Relaxed surfaces of Ba2HfS5 (P2)

Miller indices refer to the conventional cell with roughly a = 4.9 Å, b = 4.9 Å, c = 26.8 Å, beta = 91.7°. A slab's termination, or an adsorbate's site, needn't be the most stable one. Unless it was free, the lattice is the bulk crystal's, which may come from another functional.

A (001) slab (6 Ba, 3 Hf and 15 S atoms), relaxed in r2SCAN+rVV10 with the first 15 atoms held:
24
Lattice="4.8717 0 0 0 4.9199 0 0 0 40.4794" pbc="T T F"
Ba 3.487 0.285 12.008
S 1.053 0.222 14.24
Hf 1.054 2.682 14.211
S 3.488 2.726 14.22
Ba 3.488 0.231 16.496
S 1.048 2.654 16.797
S 3.485 0.206 19.565
Ba 1.049 2.669 19.877
S 1.049 0.21 22.129
Hf 3.485 0.208 22.129
S 3.485 2.668 22.129
Ba 1.049 2.669 24.381
S 3.485 0.206 24.693
S 1.051 2.654 27.461
Ba 3.482 0.231 27.762
S 0.23 2.564 8.141
S 1.817 3.789 8.408
S 3.461 2.889 9.572
S 1.054 2.633 11.69
S 1.048 0.212 30.026
S 3.484 2.684 30.021
Hf 1.049 2.671 30.07
Ba 3.484 0.216 32.203
S 1.049 2.664 32.599

A (121) slab (30 Ba, 15 Hf and 75 S atoms), relaxed in r2SCAN+rVV10 with the first 46 atoms held:
120
Lattice="10.915 0 0 -5.3287 27.1171 0 0 0 26.4985" pbc="T T F"
S 1.291 12.366 10.867
Hf -3.017 26.641 11.174
S 2.44 26.641 11.174
S 2.311 2.074 11.439
Hf 0.268 18.65 11.458
S 5.727 18.679 11.459
S 0.261 21.225 11.698
Ba 2.324 5.124 11.779
S 7.798 7.385 12.047
Ba 0.266 24.286 12.033
Ba 2.347 9.582 12.295
S -5.191 26.527 12.268
S -1.515 13.699 12.431
Ba 3.582 16.34 12.374
Ba 5.595 1.65 12.502
S -1.885 18.541 12.588
S 0.408 12.926 12.674
S 5.587 4.714 12.809
Ba 3.557 20.808 12.794
S 0.146 7.254 13.098
Hf 5.605 7.283 13.1
S 7.857 12.138 13.051
S 3.548 23.862 13.09
S 5.556 9.808 13.308
S 6.819 15.911 13.305
S -1.909 26.413 13.358
Hf 3.549 26.413 13.358
S 8.877 1.846 13.623
Hf 6.834 18.422 13.642
S 1.378 18.451 13.643
S -4.088 20.997 13.882
Ba 8.891 4.896 13.963
S 3.449 7.157 14.231
Ba -4.082 24.058 14.217
Ba 8.914 9.354 14.479
S 1.375 26.298 14.452
S 5.052 13.471 14.615
Ba -0.766 16.111 14.558
Ba 1.247 1.421 14.686
S 4.681 18.312 14.772
S 6.975 12.697 14.857
S 1.238 4.485 14.993
Ba -0.792 20.579 14.978
S 6.712 7.026 15.281
Hf 1.257 7.055 15.284
S -0.801 23.634 15.274
S 3.129 19.101 7.179
S 3.018 9.363 7.395
S 3.47 27.112 7.785
S 6.873 13.307 8.187
Ba 1.24 17.047 8.224
S 6.706 18.475 8.217
S 3.815 5.176 8.293
Ba 0.034 9.917 8.285
Ba 3.456 2.004 8.565
Hf 3.333 7.462 8.728
S 8.665 7.855 8.713
S 5.215 12.279 8.764
Ba 1.497 21.289 8.772
S 1.498 24.281 8.961
Hf 1.516 26.742 8.999
S -4.131 27.034 9.003
S -2.375 12.526 9.087
Hf 4.656 19.261 9.051
S -0.772 19.003 9.172
S 6.468 2.227 9.376
S 4.669 21.588 9.631
Ba 4.733 24.714 9.707
Ba 6.724 5.234 9.753
S 1.277 7.516 9.858
S -0.831 26.638 10.001
Ba 9.882 1.734 10.247
Ba -2.941 16.661 10.305
S 2.708 13.902 10.379
Ba 7.067 10.012 10.479
S 2.626 18.534 10.456
S 4.701 7.819 10.675
S 4.552 13.05 10.688
Ba -3.053 20.982 10.656
S 9.896 4.861 10.758
Hf -1.047 7.31 10.761
S 0.185 16.094 11.077
S -3.155 24.042 11.176
S -0.749 9.95 11.251
S 3.861 11.822 15.203
S 2.496 15.711 15.324
S 1.59 9.67 15.362
S 4.615 1.704 15.719
S 4.534 26.111 15.661
Hf -0.711 26.333 15.681
S -2.973 18.036 15.85
S 2.441 20.769 15.913
Hf 2.477 18.13 16.076
Ba 2.315 23.783 16.129
Ba 4.656 4.793 16.213
S 0.994 12.647 16.412
S -0.833 7.193 16.549
S 0.309 10.697 16.647
Ba 7.724 1.327 16.714
Ba 5.621 16.073 16.774
S -2.99 26.277 16.804
Ba 4.576 8.921 16.907
S 2.958 12.441 16.971
Ba 5.503 20.437 16.995
S 8.119 4.402 17.055
S 0.232 17.823 17.169
S 2.416 6.645 17.433
S 7.616 9.435 17.394
Hf 7.681 7.023 17.462
Hf 5.749 26.121 17.665
S 0.473 25.838 17.768
Ba 0.143 4.5 17.885
Hf -1.961 18.366 17.972
S 3.81 18.099 18.053
S -2.343 20.739 18.081
Ba -1.909 23.722 18.213
S 5.66 23.797 18.237
S 10.504 1.206 18.395
S 5.741 6.576 18.688
S -3.266 16.851 19.112
